Relaxed surfaces of Al3AsS6 (P63)

Miller indices refer to the conventional cell with roughly a = 9.6 Å, c = 6.0 Å. A slab's termination, or an adsorbate's site, needn't be the most stable one. Unless it was free, the lattice is the bulk crystal's, which may come from another functional.

A (11-22) slab (24 Al, 8 As and 48 S atoms), relaxed in r2SCAN with the first 29 atoms held:
80
Lattice="11.4532 0 0 0 16.8348 0 0 0 23.8414" pbc="T T F"
S 3.779 4.055 9.96
S 3.447 7.395 10.167
Al 10.733 9.031 10.156
S 8.992 10.521 10.377
Al 4.567 15.325 10.429
S 2.411 14.731 10.909
S 7.87 1.023 10.98
Al 3.665 2.124 10.992
S 7.537 4.363 11.187
S 1.506 1.488 11.474
Al 8.513 6.294 11.539
As 9.143 2.806 11.571
S 1.158 5.385 11.594
As 3.417 5.612 11.571
S 6.805 7.802 11.74
S 0.474 9.033 12.117
Al 7.611 9.928 12.101
S 6.034 11.45 12.124
S 5.773 15.347 12.383
Al 1.445 16.221 12.375
S 11.108 12.472 12.531
Al 6.609 0.614 12.726
S 10.776 15.812 12.738
S 4.868 2.104 12.947
Al 0.443 6.907 13
S 9.74 6.314 13.48
S 3.745 9.44 13.551
Al 10.994 10.541 13.562
S 3.413 12.78 13.758
S 8.872 8.949 6.926
S 3.11 11.497 7.176
S 2.612 15.185 7.228
S 7.34 12.274 7.273
S 1.786 2.094 7.703
S 7.772 15.877 7.903
Al 2.973 0.325 7.981
Al 5.096 11.709 8.059
Al 8.359 7.311 8.232
S 6.513 6.243 8.341
Al 7.938 10.32 8.363
S 0.659 9.419 8.454
S 0.187 12.707 8.582
S 5.831 9.807 8.949
Al 1.274 14.582 8.902
S 5.36 13.834 8.963
As 7.642 13.911 8.978
As 1.826 11.231 9.105
Al 9.118 0.278 9.236
S 11.148 16.235 9.159
S 9.94 2.487 9.254
Al 0.543 1.492 9.419
S 4.637 0.567 9.466
S 9.923 6.885 9.799
Al 5.573 7.644 9.795
S 8.821 9.902 13.998
As 5.001 11.27 14.158
As 11.081 14.054 14.17
Al 4.436 14.689 14.238
S 2.678 16.155 14.276
S 7.982 0.569 14.436
Al 2.033 9.205 14.832
S 1.626 6.944 14.944
S 8.996 13.654 14.943
S 2.763 3.355 15.014
Al 7.617 15.343 15.009
S 6.769 3.948 15.057
Al 8.632 7.867 15.059
S 6.528 7.414 15.322
S 0.555 10.552 15.551
Al 2.923 1.159 15.724
S 5.794 14.583 15.934
Al 4.904 3.342 16.128
Al 11.161 6.271 16.052
S 10.921 4.128 16.17
As 6.898 5.518 16.657
S 4.808 1.229 16.801
S 0.996 1.236 16.876
S 9.906 7.793 16.859
As 1.475 3.405 16.977
S 4.866 5.114 17.516

A (10-11) slab (18 Al, 6 As and 36 S atoms), relaxed in r2SCAN with the first 20 atoms held:
60
Lattice="9.7196 0 0 4.8598 10.371 0 0 0 27.9843" pbc="T T F"
S 5.628 4.026 11.877
S 6.788 9.087 11.967
Al 7.621 4.834 12.3
S 9.216 3.196 12.575
S 10.223 8.381 12.576
Al 11.3 4.106 12.824
S 2.931 2.395 13.051
S 4.092 7.456 13.141
As 4.86 9.59 13.054
Al 8.139 8.327 13.518
S 6.02 1.315 13.828
As 4.86 3.265 13.873
Al 11.818 7.6 14.042
S 7.646 6.173 14.164
S 11.29 5.466 14.674
S 8.149 9.651 15.394
Al 5.378 0.224 15.618
Al 9.202 5.378 15.641
S 11.793 8.943 15.904
S 8.559 3.335 16.107
S 6.538 5.435 7.174
S 5.148 0.739 7.334
S 13.829 10.28 7.281
S 10.061 4.846 7.502
S 3.702 4.028 7.795
Al 7.217 0.925 8.005
S 7.318 9.129 8.228
Al 8.168 4.818 8.554
As 4.975 5.504 8.706
S 10.623 8.311 8.936
Al 5.612 10.36 8.912
Al 11.499 4.113 8.958
As 9.165 10.038 9.185
S 7.501 2.719 9.379
S 1.507 1.993 9.795
S 8.111 6.112 10.483
Al 9.175 1.998 10.696
Al 10.196 7.042 10.691
S 13.741 10.134 10.816
S 11.746 5.374 10.913
S 1.915 2.166 16.801
S 5.672 7.477 16.768
Al 7.609 8.375 17.238
S 5.349 1.543 17.459
S 9.236 6.746 17.492
Al 11.327 7.639 17.764
As 9.76 2.693 17.949
S 8.945 0.587 17.99
S 2.962 5.926 17.993
Al 3.253 1.556 18.453
As 4.761 7.018 18.825
Al 6.99 0.857 18.987
S 7.639 9.711 19.07
S 6.153 5.329 19.387
S 11.33 9.025 19.562
Al 5.297 3.442 20.085
S 3.238 2.788 20.265
Al 9.24 8.877 20.454
S 6.922 2.149 20.74
S 8.813 7.896 22.207
